Relaxed point defects in SnHg4Se6 (C222)

Each is one defect in a periodic cell, named by the atoms that it adds and removes. Nearby atoms may have rearranged, and its site needn't be the most stable one. Unless it was free, the lattice is the bulk crystal's, which may come from another functional.

One Se vacancy (Hg20Se29Sn5, charge +2), relaxed in r2SCAN+rVV10:
54
Lattice="3.0249 -8.6883 6.0687 -3.0249 -8.6883 -6.0687 12.0996 0 -6.0687" pbc="T T T"
Hg 8.707 -6.256 -9.437
Hg 9.069 -11.469 -8.999
Se 4.625 -9.862 -7.672
Se 10.72 -9.857 -7.685
Se 7.411 -7.518 -7.593
Se 7.563 -13.023 -7.542
Sn 3.021 -8.685 -6.068
Sn 9.094 -8.717 -6.09
Hg 9.098 -14.596 -6.041
Hg 6.006 -11.445 -6.043
Hg 5.957 -5.86 -6.048
Hg 8.707 -2.437 -5.704
Se 1.539 -4.434 -4.563
Se 7.631 -16.207 -4.495
Se 4.544 -13.042 -4.537
Se 10.581 -12.954 -4.528
Se 7.482 -9.86 -4.483
Se -1.421 -7.534 -4.488
Se 4.639 -7.527 -4.458
Se 7.557 -4.388 -4.511
Se 10.592 -1.163 -4.45
Se 1.407 -9.836 -4.447
Se 10.623 -7.534 -4.416
Hg 3.029 -11.438 -3.079
Hg 6.027 -14.658 -3.045
Hg 9.009 -11.414 -2.977
Hg 3.092 -5.95 -2.991
Hg 6.039 -2.718 -3.047
Hg 9.09 -5.906 -2.929
Se 1.366 -7.504 -1.659
Se 7.404 -7.509 -1.663
Se 4.437 -16.208 -1.606
Se 1.524 -13.039 -1.578
Se 7.532 -13.045 -1.556
Se 4.659 -9.894 -1.648
Se 10.675 -9.829 -1.617
Se 13.508 -7.509 -1.618
Se 1.725 -1.185 -1.574
Se 4.588 -4.356 -1.545
Hg 2.982 -14.606 -0.053
Hg 0.045 -11.498 -0.051
Sn 3.045 -8.689 -0.105
Hg 6.055 -11.484 -0.004
Sn 9.009 -8.631 -0.038
Hg 6.087 -5.913 0.019
Hg 3.157 -2.838 0.022
Hg 0.343 -6.215 0.361
Se 4.605 -7.518 1.546
Se 1.443 -9.855 1.556
Se 7.455 -9.86 1.58
Se 1.53 -4.283 1.551
Hg 3.427 -11.13 2.662
Hg 3.042 -5.959 3.027
Sn 3.048 -8.718 5.984

One Se vacancy (Hg20Se29Sn5, charge -2), loosely relaxed in r2SCAN+rVV10:
54
Lattice="3.0249 -8.6883 6.0687 -3.0249 -8.6883 -6.0687 12.0996 0 -6.0687" pbc="T T T"
Hg 9.017 -11.386 -9.296
Hg 9.204 -5.717 -8.989
Se 10.734 -9.89 -7.791
Se 7.6 -7.427 -7.762
Se 4.604 -9.817 -7.668
Se 10.798 -4.187 -7.591
Hg 9.113 -14.657 -6.212
Sn 9.176 -8.683 -6.169
Hg 6.028 -11.478 -6.126
Hg 5.958 -5.92 -6.146
Hg 9.191 -2.791 -6.061
Sn 2.991 -8.678 -6.03
Sn 12.099 -17.057 -5.895
Se 10.675 -13.077 -4.674
Se 4.534 -13.009 -4.552
Se 7.571 -9.884 -4.584
Hg -0.722 -6.485 -4.619
Se 7.542 -4.376 -4.618
Se 7.582 -16.102 -4.508
Se 4.675 -7.523 -4.459
Se 10.715 -7.492 -4.51
Se 1.394 -9.901 -4.438
Se 10.333 -1.144 -4.425
Hg 3.034 -5.779 -3.205
Hg 9.142 -11.529 -3.134
Hg 9.072 -5.914 -3.065
Hg 6.088 -2.757 -3.089
Hg 5.811 -14.783 -2.974
Hg 2.865 -11.586 -2.938
Se 13.381 -7.63 -1.754
Se 7.549 -13.06 -1.666
Se 1.468 -7.422 -1.669
Se 4.596 -9.934 -1.642
Se 10.638 -9.933 -1.596
Se 7.462 -7.506 -1.634
Se 4.545 -4.302 -1.56
Se 10.606 -4.313 -1.589
Se 1.534 -1.051 -1.582
Se 1.735 -13.352 -1.35
Se 4.336 -15.983 -1.208
Hg 0.198 -11.556 -0.227
Sn 3.036 -8.663 -0.072
Hg 2.95 -2.671 -0.127
Hg 6.121 -11.496 0.01
Sn 9.063 -8.687 -0.022
Hg 0.103 -5.866 0.028
Hg 6.039 -5.883 -0.011
Se 4.503 -13.117 1.267
Se 1.479 -9.946 1.501
Se 7.472 -9.813 1.62
Se 4.568 -7.444 1.558
Se 1.619 -4.307 1.55
Hg 3.407 -11.386 2.853
Hg 2.978 -5.916 3.248

One Se vacancy (Hg20Se29Sn5, charge -1, atomic moments summing to 0.7 μB), loosely relaxed in r2SCAN+rVV10:
54
Lattice="3.0249 -8.6883 6.0687 -3.0249 -8.6883 -6.0687 12.0996 0 -6.0687" pbc="T T T"
Hg 9.056 -11.407 -9.159
Hg 9.077 -5.617 -8.953
Se 10.748 -9.858 -7.747
Se 4.607 -9.836 -7.664
Se 7.592 -7.45 -7.74
Se 10.781 -4.239 -7.576
Hg 9.069 -14.699 -6.139
Hg 6.039 -11.481 -6.109
Sn 9.168 -8.683 -6.126
Hg 6.04 -5.906 -6.098
Hg 9.198 -2.705 -6.06
Sn 3.005 -8.646 -6.044
Se 10.618 -13.039 -4.663
Se 4.543 -13.044 -4.561
Se 7.542 -9.876 -4.555
Se 7.604 -4.314 -4.604
Se 7.57 -16.2 -4.491
Se 10.718 -7.508 -4.467
Se 10.566 -1.076 -4.495
Se 1.415 -9.877 -4.445
Se 4.688 -7.517 -4.449
Hg 2.993 -5.844 -3.188
Hg 9.099 -11.493 -3.073
Hg 9.066 -5.922 -3.064
Hg 6.069 -2.74 -3.078
Hg 5.867 -14.768 -2.98
Hg 2.967 -11.526 -3.004
Se 13.525 -7.587 -1.658
Se 7.448 -7.516 -1.65
Se 7.555 -13.091 -1.62
Se 4.618 -9.93 -1.601
Se 10.665 -9.893 -1.609
Se 1.462 -7.483 -1.642
Se 4.529 -4.34 -1.599
Se 10.615 -4.345 -1.562
Se 1.691 -1.08 -1.649
Se 1.665 -13.223 -1.428
Se 4.343 -15.978 -1.248
Hg 0.171 -11.494 -0.14
Hg 3.037 -2.723 -0.079
Hg 5.999 -11.623 -0.005
Sn 3.035 -8.685 -0.027
Sn 9.021 -8.725 -0.034
Hg 0.098 -5.931 0.034
Hg 6.029 -5.892 -0.038
Sn 0.191 -17.124 0.063
Hg 2.085 -15.006 0.914
Se 4.331 -13.208 1.364
Se 1.566 -4.294 1.513
Se 1.451 -9.893 1.584
Se 7.418 -9.912 1.564
Se 4.594 -7.458 1.573
Hg 3.291 -11.377 2.924
Hg 2.997 -5.869 3.118

One Hg vacancy (Hg19Se30Sn5, charge -2), relaxed in r2SCAN+rVV10:
54
Lattice="3.0249 -8.6883 6.0687 -3.0249 -8.6883 -6.0687 12.0996 0 -6.0687" pbc="T T T"
Hg 9.074 -11.413 -9.106
Se 10.361 -4.579 -7.885
Se 7.788 -7.255 -7.762
Se 4.65 -9.846 -7.653
Se 7.602 -13.054 -7.585
Se 10.714 -9.914 -7.627
Hg 6.139 -6.002 -6.194
Hg 11.916 -5.752 -6.158
Hg 9.257 -2.933 -6.192
Hg 6.094 -11.476 -6.067
Sn 3.024 -8.677 -6.068
Sn 9.083 -8.611 -6.118
Sn 12.096 -17.302 -6.036
Hg 9.252 -14.448 -5.974
Hg 11.93 -11.603 -5.959
Se 7.57 -4.329 -4.567
Se 7.656 -16.142 -4.502
Se 4.547 -13.01 -4.516
Se 1.402 -9.846 -4.478
Se 7.521 -9.847 -4.484
Se 4.636 -7.466 -4.497
Se 10.732 -7.504 -4.469
Se 10.467 -1.233 -4.529
Se -1.746 -7.263 -4.379
Se 10.816 -13.253 -4.273
Hg 9.194 -11.509 -3.25
Hg 2.982 -5.911 -3.072
Hg 9.088 -5.925 -3.09
Hg 6.085 -2.742 -3.057
Hg 6.096 -14.604 -2.986
Hg 2.982 -11.441 -3.006
Se 4.436 -16.157 -1.57
Se 4.625 -9.861 -1.597
Se 10.663 -9.936 -1.571
Se 1.418 -7.45 -1.564
Se 7.488 -7.482 -1.592
Se 13.463 -7.506 -1.605
Se 1.561 -1.163 -1.597
Se 1.508 -13.034 -1.502
Se 7.624 -12.989 -1.549
Se 4.539 -4.324 -1.55
Hg 6.054 -11.514 -0.006
Sn 3.002 -8.69 0.002
Sn 9.105 -8.691 -0.012
Hg 6.053 -5.879 0.009
Hg 2.99 -2.78 -0.005
Hg 2.939 -14.696 0.143
Se 4.489 -12.99 1.538
Se 1.479 -4.363 1.504
Se 1.449 -9.935 1.567
Se 7.478 -9.859 1.586
Se 4.612 -7.484 1.594
Hg 3.003 -5.927 3.085
Hg 2.91 -11.517 3.241

One Hg vacancy (Hg19Se30Sn5, charge -1, atomic moments summing to 0.7 μB), relaxed in r2SCAN+rVV10:
54
Lattice="3.0249 -8.6883 6.0687 -3.0249 -8.6883 -6.0687 12.0996 0 -6.0687" pbc="T T T"
Hg 9.074 -11.422 -9.104
Se 10.363 -4.584 -7.893
Se 7.795 -7.259 -7.759
Se 4.64 -9.838 -7.654
Se 7.594 -13.046 -7.581
Se 10.715 -9.921 -7.636
Hg 6.144 -6.008 -6.19
Hg 11.922 -5.762 -6.163
Hg 9.255 -2.936 -6.201
Hg 6.074 -11.469 -6.073
Sn 3.023 -8.675 -6.053
Sn 9.09 -8.616 -6.11
Sn 12.073 -17.31 -6.035
Hg 9.233 -14.461 -5.989
Hg 11.955 -11.6 -5.969
Se 7.578 -4.333 -4.572
Se 7.655 -16.141 -4.495
Se 4.539 -13.009 -4.523
Se 7.537 -9.88 -4.485
Se 1.389 -9.845 -4.469
Se 4.645 -7.461 -4.491
Se 10.739 -7.502 -4.464
Se 10.459 -1.242 -4.518
Se -1.777 -7.208 -4.378
Se 10.816 -13.257 -4.304
Hg 9.199 -11.511 -3.195
Hg 2.989 -5.904 -3.06
Hg 9.094 -5.921 -3.085
Hg 6.099 -2.751 -3.058
Hg 6.09 -14.592 -2.994
Hg 2.987 -11.441 -3.007
Se 4.436 -16.144 -1.562
Se 4.626 -9.859 -1.607
Se 10.672 -9.93 -1.568
Se 1.418 -7.451 -1.574
Se 7.494 -7.483 -1.594
Se 13.462 -7.502 -1.608
Se 4.549 -4.324 -1.551
Se 1.556 -1.16 -1.579
Se 1.503 -13.038 -1.516
Se 7.626 -12.998 -1.543
Hg 6.046 -11.5 -0.01
Sn 3.004 -8.689 0
Sn 9.098 -8.691 -0.003
Hg 6.052 -5.887 0.007
Hg 3.004 -2.788 -0.007
Hg 2.943 -14.681 0.131
Se 4.495 -12.989 1.536
Se 1.474 -4.361 1.494
Se 1.448 -9.938 1.566
Se 7.477 -9.87 1.596
Se 4.614 -7.488 1.596
Hg 2.996 -5.924 3.064
Hg 2.914 -11.518 3.246

One Sn vacancy (Hg20Se30Sn4, charge -4), relaxed in r2SCAN+rVV10:
54
Lattice="3.0249 -8.6883 6.0687 -3.0249 -8.6883 -6.0687 12.0996 0 -6.0687" pbc="T T T"
Se 7.165 -9.679 -10.221
Hg 9.028 -6.239 -9.521
Hg 8.91 -11.338 -9.433
Se 4.592 -9.846 -7.68
Se 10.521 -4.343 -7.718
Se 7.748 -13.077 -7.572
Se 10.606 -9.98 -7.624
Se 7.454 -7.421 -7.585
Hg 6.139 -11.504 -6.289
Hg 9.401 -14.882 -6.166
Sn 9.089 -8.657 -6.072
Hg 12.079 -5.782 -6.061
Hg 9.799 -2.493 -6.103
Sn 2.993 -8.717 -6.035
Hg 6.09 -5.862 -5.85
Se 4.578 -13.029 -4.64
Se 7.701 -4.21 -4.641
Se 7.581 -16.107 -4.523
Se 10.526 -13.091 -4.537
Se 1.414 -9.964 -4.494
Se 7.47 -9.92 -4.519
Se 10.683 -7.471 -4.471
Se 4.569 -7.498 -4.405
Se -1.17 -7.706 -4.151
Hg 3.117 -11.434 -3.112
Hg 6.064 -2.901 -3.051
Hg 6.027 -14.548 -3.007
Hg 8.998 -11.448 -2.969
Hg 2.966 -5.78 -3.034
Hg 9.123 -5.762 -3.016
Se 13.292 -7.736 -1.887
Se 7.517 -7.474 -1.658
Se 1.562 -13.086 -1.572
Se 10.682 -9.953 -1.584
Se 1.405 -7.47 -1.585
Se 4.475 -16.13 -1.543
Se 4.64 -9.92 -1.548
Se 4.421 -4.21 -1.464
Se 7.545 -13.044 -1.436
Hg 6.007 -5.837 -0.183
Hg 0.004 -11.528 -0.001
Sn 3.011 -8.662 -0.001
Sn 9.095 -8.716 -0.044
Hg 2.331 -2.517 0.007
Hg 2.63 -14.854 0.085
Hg 5.988 -11.511 0.211
Se 4.381 -13.11 1.462
Se 4.643 -7.424 1.514
Se 1.506 -9.992 1.555
Se 7.506 -9.846 1.614
Se 1.571 -4.345 1.637
Hg 3.221 -11.398 3.313
Hg 3.045 -6.24 3.424
Se 4.92 -9.704 4.141

One Sn vacancy (Hg20Se30Sn4, charge -3, atomic moments summing to 0.7 μB), loosely relaxed in r2SCAN+rVV10:
54
Lattice="3.0249 -8.6883 6.0687 -3.0249 -8.6883 -6.0687 12.0996 0 -6.0687" pbc="T T T"
Se 7.695 -9.428 -10.72
Hg 8.689 -11.246 -9.22
Hg 9.41 -6.126 -9.155
Se 4.604 -9.877 -7.674
Se 10.603 -9.959 -7.625
Se 7.505 -7.433 -7.627
Se 10.577 -4.324 -7.573
Se 7.713 -12.996 -7.511
Hg 9.59 -14.834 -6.148
Hg 12.043 -11.584 -6.087
Hg 6.057 -11.491 -6.114
Sn 9.089 -8.659 -6.051
Sn 3.042 -8.691 -6.038
Hg 6.155 -5.819 -5.975
Hg 9.396 -2.499 -5.954
Se 7.645 -16.159 -4.575
Se 4.561 -13.072 -4.551
Se -1.658 -7.925 -4.586
Se 1.319 -4.512 -4.57
Se 1.429 -9.915 -4.515
Se 7.491 -9.899 -4.467
Se 4.654 -7.465 -4.453
Se 10.675 -7.457 -4.474
Se 7.705 -4.201 -4.544
Se 10.648 -13.173 -4.437
Hg 2.99 -11.491 -3.077
Hg 9.051 -11.534 -3.053
Hg 6.122 -14.649 -3.027
Hg 3.026 -5.848 -3.027
Hg 9.184 -5.802 -2.953
Hg 5.976 -2.841 -3.011
Se 13.194 -7.641 -1.99
Se 7.526 -7.479 -1.66
Se 10.663 -9.974 -1.606
Se 4.593 -9.93 -1.571
Se 1.375 -7.44 -1.569
Se 4.496 -16.147 -1.549
Se 1.526 -13.126 -1.546
Se 7.543 -13.033 -1.451
Se 4.44 -4.269 -1.448
Hg 6.046 -5.881 -0.125
Hg 2.409 -2.5 -0.073
Sn 2.972 -8.695 -0.016
Sn 9.078 -8.734 -0.044
Hg 2.7 -14.906 0.128
Hg 0.107 -5.748 0.134
Hg 5.9 -11.567 0.153
Se 1.479 -10.039 1.537
Se 4.556 -7.405 1.501
Se 7.462 -9.88 1.566
Se 1.523 -4.162 1.681
Hg 3.18 -11.384 3.314
Hg 2.915 -6.105 3.291
Se 4.967 -9.753 4.021

One interstitial Se atom (Hg20Se31Sn5, charge -2), loosely relaxed in r2SCAN+rVV10:
56
Lattice="3.0249 -8.6883 6.0687 -3.0249 -8.6883 -6.0687 12.0996 0 -6.0687" pbc="T T T"
Hg 9.435 -11.479 -9.302
Hg 9.133 -6.035 -8.819
Se 6.962 -7.308 -8.189
Se 10.961 -9.744 -8.073
Se 7.694 -12.682 -7.462
Se 4.635 -9.961 -7.547
Se 10.743 -4.384 -7.53
Sn 8.305 -9.361 -6.818
Hg 11.636 -11.285 -6.206
Sn 12.045 -17.348 -6.063
Hg 6.198 -5.943 -6.066
Hg 8.976 -2.942 -6.134
Hg 9.098 -14.417 -5.997
Sn 3.06 -8.66 -6.042
Se 9.177 -7.092 -5.812
Hg 5.861 -11.568 -5.654
Se 7.632 -16.157 -4.554
Se 10.717 -12.959 -4.463
Se -1.461 -7.424 -4.525
Se 4.598 -7.38 -4.46
Se 10.561 -1.355 -4.542
Se 4.399 -13.308 -4.409
Se 1.457 -9.809 -4.423
Se 7.632 -4.395 -4.386
Se 7.067 -9.804 -4.166
Se 10.867 -7.497 -4.168
Hg 8.962 -11.319 -3.45
Hg 6.137 -2.601 -3.244
Hg 2.997 -11.516 -3.034
Hg 3.021 -5.791 -2.973
Hg 6.244 -14.593 -2.847
Hg 9.403 -5.802 -2.658
Se 7.5 -7.422 -1.702
Se 4.483 -16.174 -1.582
Se 10.6 -9.972 -1.592
Se 4.598 -9.844 -1.639
Se 1.435 -7.466 -1.628
Se 13.481 -7.425 -1.576
Se 4.603 -4.19 -1.594
Se 1.562 -1.106 -1.627
Se 7.706 -12.924 -1.512
Se 1.488 -12.944 -1.391
Hg 6.072 -11.47 -0.111
Sn 9.04 -8.654 -0.069
Hg 5.91 -5.941 -0.125
Hg 3.081 -2.619 -0.052
Hg 3.094 -14.52 0.002
Sn 2.965 -8.746 -0.015
Hg 0.174 -6.013 0.198
Se 4.549 -12.924 1.542
Se 4.615 -7.558 1.55
Se 1.829 -4.43 1.454
Se 1.337 -9.882 1.552
Se 7.42 -9.787 1.564
Hg 2.913 -11.377 3.03
Hg 3.226 -5.98 3.204

One interstitial Se atom (Hg20Se31Sn5, charge -1, atomic moments summing to 0.7 μB), loosely relaxed in r2SCAN+rVV10:
56
Lattice="3.0249 -8.6883 6.0687 -3.0249 -8.6883 -6.0687 12.0996 0 -6.0687" pbc="T T T"
Hg 9.282 -11.47 -9.329
Hg 9.079 -6.034 -8.917
Se 6.974 -7.418 -8.143
Se 10.796 -9.81 -7.881
Se 4.584 -9.907 -7.564
Se 10.701 -4.39 -7.573
Se 7.668 -12.691 -7.459
Sn 8.415 -9.242 -6.699
Hg 11.877 -11.382 -6.143
Hg 6.158 -5.95 -6.063
Hg 8.998 -2.919 -6.134
Hg 9.089 -14.442 -6.035
Sn 3.022 -8.639 -6.012
Hg 5.816 -11.517 -5.785
Se 9.222 -6.99 -5.812
Se 10.515 -1.284 -4.556
Se 7.641 -16.161 -4.545
Se 10.673 -12.989 -4.47
Se -1.452 -7.47 -4.494
Se 4.432 -13.237 -4.436
Se 1.428 -9.827 -4.416
Se 4.625 -7.434 -4.436
Se 7.601 -4.369 -4.414
Se 7.241 -9.829 -4.315
Se 10.916 -7.405 -4.173
Hg 9.005 -11.376 -3.225
Hg 6.102 -2.648 -3.192
Hg 3.005 -11.484 -3.031
Hg 3.026 -5.841 -3.003
Hg 6.181 -14.626 -2.903
Hg 9.34 -5.773 -2.698
Se 7.512 -7.434 -1.693
Se 4.453 -16.163 -1.558
Se 4.642 -9.869 -1.643
Se 10.647 -9.921 -1.597
Se 1.425 -7.501 -1.647
Se 13.478 -7.439 -1.593
Se 4.581 -4.234 -1.586
Se 1.579 -1.106 -1.641
Se 1.501 -12.995 -1.456
Se 7.647 -12.969 -1.496
Sn 9.053 -8.656 -0.054
Hg 5.966 -5.927 -0.114
Hg 3.089 -2.639 -0.078
Hg 3.054 -14.528 0.045
Hg 6.07 -11.464 -0.034
Sn 3.016 -8.719 -0.05
Sn 15.09 -8.653 -0.017
Hg 0.22 -5.95 0.122
Se 1.4 -9.871 1.532
Se 4.632 -7.537 1.539
Se 1.778 -4.354 1.48
Se 4.543 -12.948 1.557
Se 7.436 -9.783 1.58
Hg 2.932 -11.398 3.059
Hg 3.154 -5.992 3.128

One interstitial Hg atom (Hg21Se30Sn5, charge +2), relaxed in r2SCAN+rVV10:
56
Lattice="3.0249 -8.6883 6.0687 -3.0249 -8.6883 -6.0687 12.0996 0 -6.0687" pbc="T T T"
Hg 9.092 -11.303 -9.128
Hg 9.112 -6.042 -9.096
Se 4.64 -9.8 -7.702
Se 10.723 -9.775 -7.675
Se 7.456 -7.504 -7.671
Se 10.601 -4.355 -7.662
Se 7.574 -12.892 -7.625
Hg 11.899 -11.638 -6.253
Hg 5.988 -11.384 -6.073
Sn 9.068 -8.668 -6.077
Sn 3.043 -8.627 -6.085
Hg 6.042 -5.874 -6.084
Hg 8.844 -14.419 -5.94
Hg 9.307 -2.95 -5.894
Se 10.55 -7.13 -4.609
Se 1.572 -4.354 -4.567
Se 7.661 -16.205 -4.461
Se 10.622 -13.067 -4.496
Se 4.582 -13.016 -4.549
Se 1.455 -9.808 -4.469
Se 7.46 -9.792 -4.457
Se -1.373 -7.512 -4.499
Se 4.684 -7.504 -4.479
Se 7.505 -4.287 -4.534
Se 10.486 -1.076 -4.495
Hg 8.939 -11.526 -3.205
Hg 3.094 -11.375 -3.09
Hg 3.094 -5.931 -3.071
Hg 6.035 -14.629 -3.002
Hg 12.097 -8.659 -3.022
Hg 6.02 -2.661 -3.027
Hg 8.907 -5.746 -2.85
Se 1.429 -7.509 -1.659
Se 4.423 -16.194 -1.619
Se 1.604 -12.973 -1.559
Se 4.675 -9.824 -1.624
Se 7.445 -7.508 -1.615
Se 4.551 -4.313 -1.552
Se 1.645 -1.106 -1.649
Se 7.55 -13.03 -1.539
Se 13.679 -7.125 -1.487
Se 10.552 -10.164 -1.438
Sn 3.058 -8.639 -0.056
Hg 0.26 -5.74 -0.146
Sn 0.04 -17.357 -0.031
Hg 3.059 -14.569 -0.009
Hg 6.06 -11.441 -0.022
Sn 9.04 -8.641 0.016
Hg 6.061 -5.839 -0.003
Hg 3.118 -2.692 -0.038
Se 1.555 -10.149 1.42
Se 1.543 -4.201 1.519
Se 7.433 -9.822 1.597
Se 4.661 -7.511 1.576
Hg 3.23 -5.74 2.831
Hg 3.2 -11.524 3.132

One interstitial Sn atom (Hg20Se30Sn6, charge +4), loosely relaxed in r2SCAN+rVV10:
56
Lattice="3.0249 -8.6883 6.0687 -3.0249 -8.6883 -6.0687 12.0996 0 -6.0687" pbc="T T T"
Hg 9.116 -11.231 -9.147
Hg 9.109 -6.173 -9.101
Se 4.659 -9.764 -7.704
Se 10.751 -9.744 -7.652
Se 10.576 -4.453 -7.651
Se 7.571 -12.796 -7.627
Se 7.461 -7.52 -7.6
Hg 11.785 -11.706 -6.294
Sn 3.044 -8.616 -6.084
Hg 5.931 -11.344 -6.034
Sn 9.056 -8.728 -6.044
Hg 6.008 -5.89 -6.029
Hg 8.701 -14.362 -5.93
Hg 9.399 -3.015 -5.857
Se -1.386 -7.533 -4.572
Se 7.519 -4.275 -4.559
Se 7.669 -16.215 -4.465
Se 10.634 -13.177 -4.517
Se 4.581 -13.013 -4.523
Se 1.432 -9.77 -4.467
Se 10.606 -7.14 -4.518
Se 10.458 -1.056 -4.511
Se 7.466 -9.806 -4.392
Se 4.678 -7.524 -4.445
Hg 8.917 -11.651 -3.303
Hg 3.055 -11.359 -3.124
Sn 12.11 -8.652 -3.053
Hg 3.08 -5.918 -3.097
Hg 6.047 -14.613 -2.967
Hg 6.067 -2.654 -2.998
Hg 8.83 -5.621 -2.729
Se 4.43 -16.217 -1.654
Se 1.417 -7.513 -1.651
Se 1.637 -1.112 -1.705
Se 4.627 -9.851 -1.582
Se 7.431 -7.5 -1.635
Se 13.604 -7.139 -1.583
Se 4.559 -4.314 -1.576
Se 7.578 -13.027 -1.514
Se 1.596 -12.945 -1.525
Se 10.634 -10.142 -1.538
Hg 0.377 -5.674 -0.163
Hg 3.087 -14.594 -0.065
Hg 3.183 -2.652 -0.082
Hg 6.052 -11.455 -0.014
Sn 3.066 -8.584 -0.045
Sn 9.032 -8.594 0.006
Hg 6.063 -5.81 0.002
Se 4.563 -13.048 1.484
Se 1.488 -10.141 1.504
Se 1.567 -4.126 1.514
Se 7.485 -9.856 1.557
Se 4.679 -7.508 1.599
Hg 3.321 -5.629 2.747
Hg 3.233 -11.647 3.246
Sn 3.059 -8.724 6.001

One interstitial Sn atom (Hg20Se30Sn6, charge +2), relaxed in r2SCAN+rVV10:
56
Lattice="3.0249 -8.6883 6.0687 -3.0249 -8.6883 -6.0687 12.0996 0 -6.0687" pbc="T T T"
Hg 9.109 -11.539 -9.125
Hg 9.079 -5.999 -9.131
Se 7.254 -7.458 -7.904
Se 10.644 -9.837 -7.755
Se 4.61 -9.861 -7.708
Se 10.606 -4.309 -7.716
Hg 11.879 -11.604 -6.275
Sn 8.829 -8.715 -6.342
Hg 5.941 -11.514 -6.128
Sn 3.029 -8.666 -6.093
Hg 6.021 -5.861 -6.139
Hg 8.855 -14.404 -5.853
Hg 9.366 -2.931 -5.91
Sn -2.737 -8.729 -5.826
Se 10.249 -7.143 -4.943
Se 7.357 -9.809 -4.573
Se 7.483 -4.238 -4.614
Se 4.574 -13.094 -4.538
Se 10.606 -12.977 -4.476
Se 1.466 -9.881 -4.478
Se 4.648 -7.469 -4.514
Se 7.683 -16.231 -4.417
Se 10.572 -1.161 -4.414
Se -1.172 -7.464 -4.257
Hg 8.996 -11.316 -3.23
Hg 3.144 -11.399 -3.096
Hg 2.993 -5.926 -3.132
Sn 12.142 -8.091 -3.045
Hg 8.811 -5.815 -2.991
Hg 5.971 -2.698 -3.036
Hg 6.092 -14.607 -2.933
Se 1.409 -7.548 -1.667
Se 4.428 -16.148 -1.587
Se 7.607 -12.917 -1.596
Se 4.659 -9.813 -1.61
Se 7.45 -7.558 -1.621
Se 4.568 -4.417 -1.585
Se 10.556 -4.377 -1.582
Se 1.634 -12.936 -1.518
Se 10.708 -9.992 -1.532
Se 1.752 -1.142 -1.521
Se 13.968 -7.133 -1.09
Hg 0.184 -5.763 -0.194
Hg 6.082 -11.44 -0.035
Sn 3.038 -8.637 -0.044
Sn 9.09 -8.62 0.01
Hg 6.054 -5.909 0.011
Hg 3.176 -2.869 0.011
Hg 3.055 -14.538 0.058
Se 4.559 -12.923 1.536
Se 1.438 -10.019 1.509
Se 1.586 -4.395 1.539
Se 7.467 -9.804 1.569
Se 4.662 -7.572 1.604
Hg 3.272 -5.859 3.003
Hg 3.17 -11.358 3.187

One interstitial Sn atom (Hg20Se30Sn6, charge +3, atomic moments summing to 0.7 μB), relaxed in r2SCAN+rVV10:
56
Lattice="3.0249 -8.6883 6.0687 -3.0249 -8.6883 -6.0687 12.0996 0 -6.0687" pbc="T T T"
Hg 9.097 -11.241 -9.127
Hg 9.101 -6.107 -9.107
Se 4.645 -9.793 -7.699
Se 10.735 -9.742 -7.655
Se 7.436 -7.514 -7.654
Se 10.586 -4.407 -7.658
Se 7.579 -12.828 -7.609
Hg 11.841 -11.674 -6.286
Sn 9.04 -8.681 -6.067
Sn 3.042 -8.623 -6.085
Hg 6.026 -5.881 -6.053
Hg 5.953 -11.354 -6.026
Hg 8.748 -14.411 -5.931
Hg 9.349 -2.974 -5.884
Se 10.541 -7.092 -4.59
Se 10.624 -13.123 -4.516
Se 4.58 -13.021 -4.53
Se 1.444 -9.797 -4.469
Se -1.357 -7.524 -4.511
Se 4.682 -7.516 -4.465
Se 7.516 -4.283 -4.54
Se 10.471 -1.054 -4.506
Se 7.657 -16.22 -4.437
Se 7.465 -9.788 -4.412
Hg 8.936 -11.591 -3.252
Hg 3.075 -11.367 -3.095
Sn 12.116 -8.711 -3.059
Hg 3.075 -5.921 -3.106
Hg 6.042 -14.616 -2.971
Hg 6.039 -2.666 -3.017
Hg 8.86 -5.662 -2.75
Se 4.728 -9.842 -1.674
Se 1.435 -7.521 -1.669
Se 1.644 -1.107 -1.676
Se 4.422 -16.207 -1.634
Se 1.594 -12.97 -1.557
Se 7.435 -7.504 -1.613
Se 4.549 -4.328 -1.568
Se 7.567 -13.026 -1.523
Se 13.677 -7.105 -1.508
Se 10.503 -10.167 -1.391
Hg 0.337 -5.717 -0.163
Sn 3.137 -8.622 -0.122
Hg 3.159 -2.679 -0.07
Hg 3.067 -14.581 -0.041
Hg 6.066 -11.44 -0.015
Hg 6.063 -5.822 0.001
Sn 8.975 -8.619 0.08
Se 1.63 -10.185 1.351
Se 4.578 -13.04 1.481
Se 1.537 -4.148 1.511
Se 7.395 -9.836 1.646
Se 4.68 -7.517 1.58
Hg 3.276 -5.672 2.74
Hg 3.216 -11.593 3.197
Sn 3.084 -8.687 6.036
